Relaxed structures from a DFT study of an adlayer of CHC on Ni/Si-terminated NiSi(111)

They can include metastable forms and reference structures, such as a clean host or a free molecule. Learned potentials proposed many of the starting structures, and made any amorphous part.

A slab (C20H10Ni42Si48), relaxed in rev-vdW-DF2 with the first 51 atoms held:
120
Lattice="12.2077 0 0 -3.6401 9.4845 0 0 0 25" pbc="T T F"
Si 10.925 0.632 6
Si 5.643 3.794 6
Si 0.36 6.955 6
Ni 10.224 2.833 6.214
Ni 4.942 5.995 6.214
Ni -0.341 9.156 6.214
Si 5.426 0.475 6.349
Si 0.144 3.637 6.349
Si 7.069 6.798 6.349
Si 1.746 1.488 6.425
Si 8.671 4.65 6.425
Si 3.389 7.811 6.425
Ni 3.874 2.291 6.56
Ni -1.409 5.453 6.56
Ni 5.516 8.614 6.56
Si 8.455 1.331 6.774
Si 3.172 4.492 6.774
Si -2.11 7.654 6.774
Ni 6.365 2.25 7.511
Ni 1.083 5.412 7.511
Ni 8.008 8.573 7.511
Ni -0.119 1.743 7.78
Ni 6.806 4.905 7.78
Ni 1.523 8.066 7.78
Si 9.998 2.662 8.517
Si 4.716 5.824 8.517
Si -0.567 8.985 8.517
Ni 2.372 1.702 8.731
Ni 9.297 4.863 8.731
Ni 4.015 8.025 8.731
Si 6.102 0.357 8.942
Si 4.499 2.505 8.866
Si 0.82 3.518 8.942
Si -0.783 5.667 8.866
Si 7.745 6.68 8.942
Si 6.142 8.828 8.866
Ni 8.229 1.16 9.077
Ni 2.947 4.321 9.077
Ni -2.336 7.483 9.077
Si 0.603 0.2 9.291
Si 7.528 3.361 9.291
Si 2.246 6.522 9.291
Ni 10.721 1.119 10.028
Ni 5.438 4.28 10.028
Ni 0.156 7.441 10.028
Ni 4.236 0.612 10.296
Ni -1.046 3.773 10.296
Ni 5.879 6.934 10.296
Si 2.147 1.531 11.033
Si 9.072 4.692 11.033
Si 3.789 7.854 11.033
Ni 1.413 3.722 11.273
Si 8.835 1.432 11.402
Si 3.586 4.479 11.416
Ni 8.325 6.895 11.387
Si 6.851 8.722 11.373
Ni 6.667 0.554 11.483
Si 5.201 2.38 11.493
Si -0.117 5.541 11.458
Si -1.724 7.632 11.467
Ni 0.413 0.01 11.602
Ni 7.317 3.189 11.599
Ni 2.035 6.276 11.583
Si 6.612 5.364 11.726
Si -0.405 2.198 11.825
Si 1.243 8.509 11.829
Ni 4.53 6.274 12.441
Ni -0.793 9.451 12.438
Ni 9.816 3.197 12.653
Ni -1.942 5.703 12.737
Ni 5.013 8.867 12.715
Ni 3.36 2.653 12.77
Si 1.116 3.277 13.517
Ni 7.575 8.639 13.57
Ni 0.535 5.547 13.737
Si 8.028 6.123 13.681
Si 9.468 1.204 13.776
Ni 6.01 2.157 13.777
Ni 6.09 4.783 13.8
Si 2.593 6.587 13.812
Si 3.017 9.195 13.852
Si 4.008 0.889 14.144
Ni -0.595 1.823 14.08
Ni 0.953 8.169 14.089
Si 1.267 0.355 14.153
C 9.313 4.765 14.247
C 4.983 6.275 14.369
Si 5.712 7.953 14.645
C 2.478 2.784 14.663
Si 7.941 3.606 14.664
Si -1.425 6.896 14.728
C 8.047 1.791 14.841
C -2.897 8.136 14.762
Si 3.801 3.987 14.88
C 3.756 5.851 15.122
C 8.075 7.434 15.051
C 6.952 0.976 15.194
C 5.492 3.44 15.194
Si -0.624 4.135 15.195
C 2.563 1.403 15.259
C 10.14 5.236 15.484
C 0.943 5.312 15.562
C 6.549 4.166 15.754
C -0.253 7.808 15.817
H 6.388 1.116 16.123
C 11.515 1.309 16.078
C -0.61 2.568 16.126
H 7.645 7.331 16.058
C 0.765 8.475 16.13
H 3.588 6.203 16.157
H 2.486 1.311 16.353
C 5.373 8.45 16.384
H 9.626 5.2 16.463
H 11.403 0.357 16.578
H 6.434 4.895 16.567
C 1.056 5.06 16.77
H 1.413 8.952 16.849
C 5.171 8.653 17.57
H 1.193 4.824 17.808
H 4.991 8.864 18.605

A slab (C20H10Ni42Si48), relaxed in rev-vdW-DF2 with the first 51 atoms held:
120
Lattice="12.2077 0 0 -3.6401 9.4845 0 0 0 25" pbc="T T F"
Si 10.925 0.632 6
Si 5.643 3.794 6
Si 0.36 6.955 6
Ni 10.224 2.833 6.214
Ni 4.942 5.995 6.214
Ni -0.341 9.156 6.214
Si 5.426 0.475 6.349
Si 0.144 3.637 6.349
Si 7.069 6.798 6.349
Si 1.746 1.488 6.425
Si 8.671 4.65 6.425
Si 3.389 7.811 6.425
Ni 3.874 2.291 6.56
Ni -1.409 5.453 6.56
Ni 5.516 8.614 6.56
Si 8.455 1.331 6.774
Si 3.172 4.492 6.774
Si -2.11 7.654 6.774
Ni 6.365 2.25 7.511
Ni 1.083 5.412 7.511
Ni 8.008 8.573 7.511
Ni -0.119 1.743 7.78
Ni 6.806 4.905 7.78
Ni 1.523 8.066 7.78
Si 9.998 2.662 8.517
Si 4.716 5.824 8.517
Si -0.567 8.985 8.517
Ni 2.372 1.702 8.731
Ni 9.297 4.863 8.731
Ni 4.015 8.025 8.731
Si 6.102 0.357 8.942
Si 4.499 2.505 8.866
Si 0.82 3.518 8.942
Si -0.783 5.667 8.866
Si 7.745 6.68 8.942
Si 6.142 8.828 8.866
Ni 8.229 1.16 9.077
Ni 2.947 4.321 9.077
Ni -2.336 7.483 9.077
Si 0.603 0.2 9.291
Si 7.528 3.361 9.291
Si 2.246 6.522 9.291
Ni 10.721 1.119 10.028
Ni 5.438 4.28 10.028
Ni 0.156 7.441 10.028
Ni 4.236 0.612 10.296
Ni -1.046 3.773 10.296
Ni 5.879 6.934 10.296
Si 2.147 1.531 11.033
Si 9.072 4.692 11.033
Si 3.789 7.854 11.033
Ni 1.42 3.724 11.193
Si 8.832 1.349 11.345
Ni 8.293 6.88 11.333
Ni 6.67 0.574 11.4
Si 3.564 4.46 11.413
Si -1.731 7.662 11.436
Si 6.83 8.717 11.433
Si 5.176 2.406 11.497
Ni 7.327 3.159 11.539
Si -0.206 5.553 11.514
Ni 1.951 6.301 11.54
Ni 0.412 0.023 11.659
Si 1.294 8.525 11.743
Si -0.281 2.221 11.809
Si 6.552 5.305 11.933
Ni 9.894 3.062 12.35
Ni 4.456 6.24 12.456
Ni -0.755 9.458 12.475
Ni 4.935 8.937 12.731
Ni 3.337 2.61 12.842
Ni -2.059 5.843 12.779
Si 0.982 3.673 13.459
Si 2.483 6.533 13.722
Si 7.836 6.597 13.684
Ni 7.481 8.878 13.664
Si 9.265 1.456 13.761
Ni 5.91 2.439 13.798
Ni 0.275 5.757 13.825
Si 2.992 9.336 13.812
Ni 1.043 8.199 13.942
Si 1.17 0.113 13.993
Ni -0.595 2.025 14.098
Si 4.094 0.908 14.177
Ni 6.103 5.116 14.258
C 2.189 2.828 14.572
C 3.889 5.693 14.563
C 9.357 6.154 14.623
C 7.835 2.121 14.727
Si 5.507 7.993 14.658
Si 3.68 3.831 14.836
C 10.499 0.797 15.021
C 1.262 1.744 14.995
Si -1.018 4.127 14.984
C 6.841 1.186 15.114
C -0.234 7.254 15.123
Si 7.889 3.892 15.176
Si -2.019 7.662 15.303
C 5.381 3.512 15.362
C 9.466 4.87 15.444
C 4.861 6.413 15.361
C 0.988 6.835 15.43
C 6.645 9.076 15.677
C 3.809 0.867 15.999
H 6.312 1.224 16.072
H 1.088 1.653 16.075
C 6.349 4.112 16.151
H 1.557 6.583 16.326
H 5.005 6.177 16.421
H 9.511 5.07 16.538
H 7.236 8.752 16.545
C -0.201 4.089 16.648
H 6.147 4.638 17.088
C -2.482 7.843 17.08
C 3.72 0.715 17.207
C 0.331 4.075 17.746
C -2.829 7.934 18.245
H 3.605 0.563 18.261
H 0.79 4.054 18.713
H 9.078 8.022 19.27

A slab (C22H11Ni42Si48), relaxed in rev-vdW-DF2 with the first 51 atoms held:
123
Lattice="12.2077 0 0 -3.6401 9.4845 0 0 0 25" pbc="T T F"
Si 10.925 0.632 6
Si 5.643 3.794 6
Si 0.36 6.955 6
Ni 10.224 2.833 6.214
Ni 4.942 5.995 6.214
Ni -0.341 9.156 6.214
Si 5.426 0.475 6.349
Si 0.144 3.637 6.349
Si 7.069 6.798 6.349
Si 1.746 1.488 6.425
Si 8.671 4.65 6.425
Si 3.389 7.811 6.425
Ni 3.874 2.291 6.56
Ni -1.409 5.453 6.56
Ni 5.516 8.614 6.56
Si 8.455 1.331 6.774
Si 3.172 4.492 6.774
Si -2.11 7.654 6.774
Ni 6.365 2.25 7.511
Ni 1.083 5.412 7.511
Ni 8.008 8.573 7.511
Ni -0.119 1.743 7.78
Ni 6.806 4.905 7.78
Ni 1.523 8.066 7.78
Si 9.998 2.662 8.517
Si 4.716 5.824 8.517
Si -0.567 8.985 8.517
Ni 2.372 1.702 8.731
Ni 9.297 4.863 8.731
Ni 4.015 8.025 8.731
Si 6.102 0.357 8.942
Si 4.499 2.505 8.866
Si 0.82 3.518 8.942
Si -0.783 5.667 8.866
Si 7.745 6.68 8.942
Si 6.142 8.828 8.866
Ni 8.229 1.16 9.077
Ni 2.947 4.321 9.077
Ni -2.336 7.483 9.077
Si 0.603 0.2 9.291
Si 7.528 3.361 9.291
Si 2.246 6.522 9.291
Ni 10.721 1.119 10.028
Ni 5.438 4.28 10.028
Ni 0.156 7.441 10.028
Ni 4.236 0.612 10.296
Ni -1.046 3.773 10.296
Ni 5.879 6.934 10.296
Si 2.147 1.531 11.033
Si 9.072 4.692 11.033
Si 3.789 7.854 11.033
Ni 1.415 3.715 11.201
Si 8.865 1.45 11.413
Si 3.563 4.418 11.4
Ni 8.318 6.885 11.355
Si -1.736 7.671 11.362
Si 6.872 8.719 11.395
Ni 6.707 0.583 11.456
Si 5.202 2.395 11.505
Ni 7.332 3.181 11.527
Si -0.09 5.532 11.47
Ni 2 6.31 11.543
Ni 0.413 0.076 11.635
Si 1.273 8.535 11.756
Si -0.349 2.271 11.89
Si 6.572 5.345 11.861
Ni 4.46 6.204 12.395
Ni 9.831 3.242 12.63
Ni -1.92 5.7 12.655
Ni 5.036 8.872 12.731
Ni -0.88 9.399 12.7
Ni 3.317 2.544 12.786
Si 1.054 3.776 13.494
Ni 6.148 2.275 13.709
Si 2.573 6.564 13.722
Ni 7.426 8.848 13.67
Si 9.605 1.273 13.777
Si 8.087 6.114 13.759
Si 3.069 9.288 13.83
Ni 0.364 5.816 13.927
Si -1.532 7.529 13.914
Ni 1.072 8.21 13.964
C 9.342 4.705 14.073
Ni 6.088 5.059 14.071
Si 1.089 0.462 14.227
Si 4.244 0.968 14.167
Ni -0.548 2.187 14.218
C 2.401 3.004 14.525
C 3.999 5.739 14.56
C 8.876 7.554 14.607
Si 5.541 8.147 14.803
C 8.2 1.845 14.859
Si 3.89 3.924 14.904
C 1.478 2.048 15.101
C 7.06 1.087 15.152
C 5.639 3.452 15.16
C 5.088 6.407 15.232
C -0.317 7.309 15.249
Si 8.377 3.614 15.294
C 8.672 8.76 15.292
Si -0.6 4.085 15.494
C 9.866 4.7 15.551
C 0.915 6.981 15.557
C 6.676 4.106 15.845
C 3.954 0.968 15.995
C 11.058 2.074 15.998
H 6.48 1.206 16.073
H 9.701 5.637 16.111
H 1.299 2.068 16.181
H 8.065 8.935 16.187
H 5.301 6.137 16.273
H 1.549 6.782 16.415
C 5.356 8.81 16.519
H 6.494 4.683 16.76
C 0.443 4.359 16.988
C 3.864 0.868 17.208
C 10.841 1.861 17.19
C 5.168 8.972 17.715
C 1.162 4.564 17.95
H 10.627 1.723 18.23
H 3.755 0.772 18.27
H 1.777 4.734 18.81
H 5 9.158 18.756

A slab (C22H11Ni42Si48), relaxed in rev-vdW-DF2 with the first 51 atoms held:
123
Lattice="12.2077 0 0 -3.6401 9.4845 0 0 0 25" pbc="T T F"
Si 10.925 0.632 6
Si 5.643 3.794 6
Si 0.36 6.955 6
Ni 10.224 2.833 6.214
Ni 4.942 5.995 6.214
Ni -0.341 9.156 6.214
Si 5.426 0.475 6.349
Si 0.144 3.637 6.349
Si 7.069 6.798 6.349
Si 1.746 1.488 6.425
Si 8.671 4.65 6.425
Si 3.389 7.811 6.425
Ni 3.874 2.291 6.56
Ni -1.409 5.453 6.56
Ni 5.516 8.614 6.56
Si 8.455 1.331 6.774
Si 3.172 4.492 6.774
Si -2.11 7.654 6.774
Ni 6.365 2.25 7.511
Ni 1.083 5.412 7.511
Ni 8.008 8.573 7.511
Ni -0.119 1.743 7.78
Ni 6.806 4.905 7.78
Ni 1.523 8.066 7.78
Si 9.998 2.662 8.517
Si 4.716 5.824 8.517
Si -0.567 8.985 8.517
Ni 2.372 1.702 8.731
Ni 9.297 4.863 8.731
Ni 4.015 8.025 8.731
Si 6.102 0.357 8.942
Si 4.499 2.505 8.866
Si 0.82 3.518 8.942
Si -0.783 5.667 8.866
Si 7.745 6.68 8.942
Si 6.142 8.828 8.866
Ni 8.229 1.16 9.077
Ni 2.947 4.321 9.077
Ni -2.336 7.483 9.077
Si 0.603 0.2 9.291
Si 7.528 3.361 9.291
Si 2.246 6.522 9.291
Ni 10.721 1.119 10.028
Ni 5.438 4.28 10.028
Ni 0.156 7.441 10.028
Ni 4.236 0.612 10.296
Ni -1.046 3.773 10.296
Ni 5.879 6.934 10.296
Si 2.147 1.531 11.033
Si 9.072 4.692 11.033
Si 3.789 7.854 11.033
Ni 1.425 3.706 11.192
Ni 6.686 0.57 11.444
Si 8.833 1.38 11.36
Si 3.572 4.416 11.398
Si -0.079 5.535 11.435
Ni 8.305 6.903 11.351
Si 6.857 8.714 11.379
Si 5.191 2.401 11.506
Ni 7.331 3.169 11.546
Ni 2.007 6.296 11.537
Si -1.729 7.635 11.451
Ni 0.414 0.036 11.656
Si -0.308 2.236 11.835
Si 1.283 8.524 11.75
Si 6.636 5.348 11.943
Ni 9.872 3.099 12.407
Ni 4.497 6.188 12.389
Ni -1.907 5.65 12.626
Ni -0.792 9.437 12.569
Ni 5.026 8.87 12.735
Ni 3.332 2.585 12.828
Si 0.989 3.748 13.462
Ni 7.419 8.713 13.636
Si 9.5 1.319 13.744
Ni 6.072 2.301 13.742
Si 2.592 6.564 13.703
Si 3.036 9.271 13.784
Ni 0.371 5.791 13.89
Si 1.151 0.473 13.983
Ni 1.062 8.187 13.963
Si 4.184 0.921 14.178
Ni -0.618 2.14 14.154
Ni 6.198 4.891 14.202
Si 7.782 6.405 14.197
Si -1.765 7.27 14.203
C 9.468 5.667 14.364
C 2.278 2.989 14.548
C 4.005 5.69 14.534
C 8.052 1.921 14.761
Si 3.8 3.866 14.837
Si 5.448 8.136 14.779
C -3.111 8.459 14.781
C 1.346 1.986 15.038
C 6.969 1.077 15.098
C 5.101 6.341 15.208
C -0.28 7.27 15.222
C 5.486 3.364 15.283
Si 8.097 3.661 15.303
Si -0.806 4.041 15.345
C 7.953 7.859 15.403
C 9.642 4.723 15.539
C 0.948 6.927 15.528
C 10.864 1.917 15.858
C 3.863 0.922 15.999
H 6.426 1.144 16.045
H 1.158 1.903 16.113
C 6.461 3.931 16.105
H 5.285 6.107 16.264
H 7.481 8.242 16.316
H 1.569 6.704 16.391
H 9.566 5.239 16.522
C 5.066 8.787 16.466
C 0.16 4.277 16.898
C 10.554 1.76 17.039
H 6.225 4.502 17.011
C 3.738 0.813 17.208
C 4.725 8.918 17.631
C 0.82 4.482 17.902
H 10.282 1.631 18.067
H 3.593 0.712 18.265
H 4.419 9.087 18.643
H 1.387 4.648 18.796

A slab (C22H11Ni42Si48), relaxed in rev-vdW-DF2 with the first 51 atoms held:
123
Lattice="12.2077 0 0 -3.6401 9.4845 0 0 0 25" pbc="T T F"
Si 10.925 0.632 6
Si 5.643 3.794 6
Si 0.36 6.955 6
Ni 10.224 2.833 6.214
Ni 4.942 5.995 6.214
Ni -0.341 9.156 6.214
Si 5.426 0.475 6.349
Si 0.144 3.637 6.349
Si 7.069 6.798 6.349
Si 1.746 1.488 6.425
Si 8.671 4.65 6.425
Si 3.389 7.811 6.425
Ni 3.874 2.291 6.56
Ni -1.409 5.453 6.56
Ni 5.516 8.614 6.56
Si 8.455 1.331 6.774
Si 3.172 4.492 6.774
Si -2.11 7.654 6.774
Ni 6.365 2.25 7.511
Ni 1.083 5.412 7.511
Ni 8.008 8.573 7.511
Ni -0.119 1.743 7.78
Ni 6.806 4.905 7.78
Ni 1.523 8.066 7.78
Si 9.998 2.662 8.517
Si 4.716 5.824 8.517
Si -0.567 8.985 8.517
Ni 2.372 1.702 8.731
Ni 9.297 4.863 8.731
Ni 4.015 8.025 8.731
Si 6.102 0.357 8.942
Si 4.499 2.505 8.866
Si 0.82 3.518 8.942
Si -0.783 5.667 8.866
Si 7.745 6.68 8.942
Si 6.142 8.828 8.866
Ni 8.229 1.16 9.077
Ni 2.947 4.321 9.077
Ni -2.336 7.483 9.077
Si 0.603 0.2 9.291
Si 7.528 3.361 9.291
Si 2.246 6.522 9.291
Ni 10.721 1.119 10.028
Ni 5.438 4.28 10.028
Ni 0.156 7.441 10.028
Ni 4.236 0.612 10.296
Ni -1.046 3.773 10.296
Ni 5.879 6.934 10.296
Si 2.147 1.531 11.033
Si 9.072 4.692 11.033
Si 3.789 7.854 11.033
Ni 1.416 3.731 11.206
Ni 8.327 6.891 11.325
Si -1.731 7.701 11.344
Si 8.87 1.448 11.42
Si 3.576 4.436 11.411
Si 6.883 8.723 11.375
Ni 6.72 0.571 11.464
Si 5.242 2.388 11.502
Ni 7.346 3.187 11.525
Si -0.064 5.546 11.506
Ni 0.416 0.099 11.594
Ni 2.04 6.33 11.618
Si 6.569 5.346 11.772
Si 1.262 8.535 11.787
Si -0.369 2.284 11.902
Ni 3.336 2.502 12.687
Ni 9.787 3.244 12.651
Ni -1.926 5.72 12.651
Ni 4.335 6.187 12.664
Ni 5.03 8.866 12.71
Ni -0.887 9.452 12.699
Si 0.984 3.858 13.483
Ni 7.45 8.881 13.604
Ni 6.221 2.264 13.687
Si 8.137 6.246 13.71
Si 9.581 1.243 13.831
Ni 6.22 5.103 13.938
Si -1.562 7.607 13.857
Si 3.055 9.298 13.869
Ni 0.276 5.866 14.042
Si 2.555 6.567 14.04
Ni 1.034 8.229 14.002
C 9.297 4.743 14.062
Si 4.285 1.018 14.154
Ni -0.571 2.218 14.213
Si 5.763 7.343 14.22
Si 1.189 0.632 14.299
C 2.49 3.173 14.348
Si 3.996 4.205 14.37
C 8.897 7.679 14.583
C 8.173 1.869 14.898
C 5.603 3.593 15.008
C 1.607 2.28 15.08
C 7.066 1.071 15.204
Si 8.285 3.662 15.304
C -0.456 7.438 15.271
C 8.715 8.886 15.261
Si -0.664 4.126 15.508
C 9.793 4.725 15.538
C 3.203 5.859 15.645
C 0.724 7.091 15.683
C 6.585 4.232 15.789
C 3.957 1.091 15.974
C 11.023 2.049 15.984
C 5.621 7.714 16.012
H 6.442 1.238 16.09
H 9.637 5.664 16.099
H 8.037 9.07 16.098
H 1.411 2.422 16.151
H 6.342 4.901 16.627
H 1.302 6.923 16.584
C 3.558 5.439 16.747
C 10.725 1.752 17.139
C 0.18 4.394 17.122
C 3.863 1.018 17.189
C 5.665 8.019 17.194
H 3.928 5 17.653
H 10.457 1.544 18.155
C 0.669 4.655 18.206
H 5.679 8.287 18.231
H 3.745 0.948 18.251
H 1.089 4.871 19.168

A slab (C22H11Ni42Si48), relaxed in rev-vdW-DF2 with the first 51 atoms held:
123
Lattice="12.2077 0 0 -3.6401 9.4845 0 0 0 25" pbc="T T F"
Si 10.925 0.632 6
Si 5.643 3.794 6
Si 0.36 6.955 6
Ni 10.224 2.833 6.214
Ni 4.942 5.995 6.214
Ni -0.341 9.156 6.214
Si 5.426 0.475 6.349
Si 0.144 3.637 6.349
Si 7.069 6.798 6.349
Si 1.746 1.488 6.425
Si 8.671 4.65 6.425
Si 3.389 7.811 6.425
Ni 3.874 2.291 6.56
Ni -1.409 5.453 6.56
Ni 5.516 8.614 6.56
Si 8.455 1.331 6.774
Si 3.172 4.492 6.774
Si -2.11 7.654 6.774
Ni 6.365 2.25 7.511
Ni 1.083 5.412 7.511
Ni 8.008 8.573 7.511
Ni -0.119 1.743 7.78
Ni 6.806 4.905 7.78
Ni 1.523 8.066 7.78
Si 9.998 2.662 8.517
Si 4.716 5.824 8.517
Si -0.567 8.985 8.517
Ni 2.372 1.702 8.731
Ni 9.297 4.863 8.731
Ni 4.015 8.025 8.731
Si 6.102 0.357 8.942
Si 4.499 2.505 8.866
Si 0.82 3.518 8.942
Si -0.783 5.667 8.866
Si 7.745 6.68 8.942
Si 6.142 8.828 8.866
Ni 8.229 1.16 9.077
Ni 2.947 4.321 9.077
Ni -2.336 7.483 9.077
Si 0.603 0.2 9.291
Si 7.528 3.361 9.291
Si 2.246 6.522 9.291
Ni 10.721 1.119 10.028
Ni 5.438 4.28 10.028
Ni 0.156 7.441 10.028
Ni 4.236 0.612 10.296
Ni -1.046 3.773 10.296
Ni 5.879 6.934 10.296
Si 2.147 1.531 11.033
Si 9.072 4.692 11.033
Si 3.789 7.854 11.033
Ni 1.431 3.717 11.232
Si 8.825 1.381 11.334
Ni 8.316 6.9 11.325
Ni 6.676 0.572 11.412
Si 3.586 4.451 11.399
Si -0.077 5.535 11.409
Si -1.721 7.652 11.448
Si 6.862 8.709 11.388
Si 5.18 2.389 11.514
Ni 2.012 6.315 11.541
Ni 0.419 0.013 11.615
Ni 7.32 3.166 11.552
Si -0.299 2.211 11.784
Si 1.266 8.549 11.773
Si 6.64 5.354 11.945
Ni 9.869 3.106 12.381
Ni 4.514 6.218 12.421
Ni -1.907 5.657 12.614
Ni -0.828 9.425 12.63
Ni 5.02 8.881 12.726
Ni 3.335 2.632 12.78
Si 1.021 3.539 13.576
Ni 7.458 8.721 13.637
Si 9.448 1.332 13.696
Ni 0.414 5.674 13.739
Si 2.547 6.585 13.733
Si 3.025 9.307 13.746
Ni 5.808 2.304 13.853
Ni -0.676 2.03 14.011
Ni 1.034 8.234 13.961
Si -1.691 7.364 14.134
Si 1.175 0.686 14.224
Ni 6.219 4.958 14.238
Si 7.815 6.461 14.249
C 9.507 5.694 14.33
C 4.054 5.788 14.49
C 2.406 2.978 14.62
C 8.037 1.982 14.704
Si 3.882 3.968 14.741
Si 4.038 0.832 14.772
Si 5.47 8.218 14.792
C -3.038 8.521 14.803
C 6.949 1.15 15.041
C -0.188 7.125 15.098
C 5.101 6.437 15.234
C 2.408 1.646 15.313
Si 8.107 3.72 15.255
Si -0.792 3.921 15.297
C 5.464 3.428 15.391
C 1.066 6.743 15.354
C 8.032 7.918 15.426
C 9.697 4.728 15.492
C 11.201 1.855 15.833
H 6.5 1.153 16.037
C 6.502 3.999 16.125
H 5.243 6.187 16.293
H 1.609 6.546 16.279
H 7.54 8.34 16.311
H 2.176 1.666 16.393
C 4.554 0.275 16.486
H 9.651 5.233 16.482
C 5.139 8.931 16.46
C 0.206 4.271 16.809
C 10.997 1.63 17.027
H 6.324 4.612 17.016
C 4.829 9.136 17.621
C 1.076 9.383 17.637
C 0.852 4.511 17.814
H 10.85 1.466 18.075
H 1.212 9.042 18.643
H 4.547 9.372 18.628
H 1.415 4.705 18.704

A slab (C24H12Ni42Si48), relaxed in rev-vdW-DF2 with the first 51 atoms held:
126
Lattice="12.2077 0 0 -3.6401 9.4845 0 0 0 25" pbc="T T F"
Si 10.925 0.632 6
Si 5.643 3.794 6
Si 0.36 6.955 6
Ni 10.224 2.833 6.214
Ni 4.942 5.995 6.214
Ni -0.341 9.156 6.214
Si 5.426 0.475 6.349
Si 0.144 3.637 6.349
Si 7.069 6.798 6.349
Si 1.746 1.488 6.425
Si 8.671 4.65 6.425
Si 3.389 7.811 6.425
Ni 3.874 2.291 6.56
Ni -1.409 5.453 6.56
Ni 5.516 8.614 6.56
Si 8.455 1.331 6.774
Si 3.172 4.492 6.774
Si -2.11 7.654 6.774
Ni 6.365 2.25 7.511
Ni 1.083 5.412 7.511
Ni 8.008 8.573 7.511
Ni -0.119 1.743 7.78
Ni 6.806 4.905 7.78
Ni 1.523 8.066 7.78
Si 9.998 2.662 8.517
Si 4.716 5.824 8.517
Si -0.567 8.985 8.517
Ni 2.372 1.702 8.731
Ni 9.297 4.863 8.731
Ni 4.015 8.025 8.731
Si 6.102 0.357 8.942
Si 4.499 2.505 8.866
Si 0.82 3.518 8.942
Si -0.783 5.667 8.866
Si 7.745 6.68 8.942
Si 6.142 8.828 8.866
Ni 8.229 1.16 9.077
Ni 2.947 4.321 9.077
Ni -2.336 7.483 9.077
Si 0.603 0.2 9.291
Si 7.528 3.361 9.291
Si 2.246 6.522 9.291
Ni 10.721 1.119 10.028
Ni 5.438 4.28 10.028
Ni 0.156 7.441 10.028
Ni 4.236 0.612 10.296
Ni -1.046 3.773 10.296
Ni 5.879 6.934 10.296
Si 2.147 1.531 11.033
Si 9.072 4.692 11.033
Si 3.789 7.854 11.033
Ni 6.696 0.571 11.288
Ni 1.429 3.741 11.267
Si 8.85 1.377 11.425
Si 5.196 2.398 11.414
Si -0.115 5.578 11.391
Ni 8.38 6.93 11.395
Si 6.831 8.732 11.413
Si 3.589 4.501 11.523
Si -1.645 7.76 11.505
Ni 0.425 0.03 11.619
Ni 7.307 3.173 11.612
Ni 2.043 6.332 11.641
Si -0.326 2.219 11.689
Si 6.626 5.392 11.665
Si 1.295 8.541 11.7
Ni 3.37 2.475 12.689
Ni 9.687 3.108 12.683
Ni 4.448 6.28 12.697
Ni 5.009 8.981 12.718
Ni -1.875 5.714 12.812
Ni -0.715 9.454 13.03
Si 1.23 2.983 13.485
Ni 0.541 5.424 13.549
Si 6.344 0.113 13.61
Si 7.916 6.293 13.64
Ni 7.532 8.497 13.6
Ni 11.598 1.539 13.732
Ni 5.763 2.243 13.656
Ni 6.302 4.678 13.667
Ni 1.162 7.832 13.722
Si 7.849 3.115 14.058
Si -1.39 7.436 14.14
C 2.336 1.55 14.238
Si 2.716 6.282 14.162
Si 0.969 0.067 14.417
C 10.449 2.923 14.477
C 5.121 5.927 14.53
C 4.176 9.001 14.47
Si 9.682 0.287 14.592
C 9.403 5.965 14.634
Si 3.605 3.595 14.681
C 1.809 4.393 14.653
C 0.337 9.048 14.837
Si -0.997 4.509 15.011
C 4.974 4.697 15.232
Si 6.135 7.353 15.246
C 10.32 1.818 15.335
Si 4.71 1.155 15.41
C -0.127 7.871 15.405
C 3.062 2.038 15.523
C 0.75 4.715 15.561
C 4.852 8.696 15.67
C 9.919 5.516 15.819
C 7.943 3.145 15.89
C 2.851 6.647 15.983
H 5.453 4.534 16.208
H 0.932 5.472 16.332
C -2.754 9.461 16.257
H 10.738 1.797 16.351
H 0.112 7.507 16.409
H 2.51 1.993 16.472
H 4.456 8.885 16.672
H 9.373 5.506 16.763
C 6.856 6.87 16.865
C 5.448 0.901 17.074
C 7.808 3.174 17.104
C 2.859 6.816 17.191
C -2.883 9.371 17.467
C 7.226 6.527 17.974
C 5.851 0.685 18.203
H 7.679 3.185 18.167
H 2.894 6.987 18.248
H -2.997 9.28 18.528
H 7.568 6.239 18.947
H 6.215 0.508 19.195
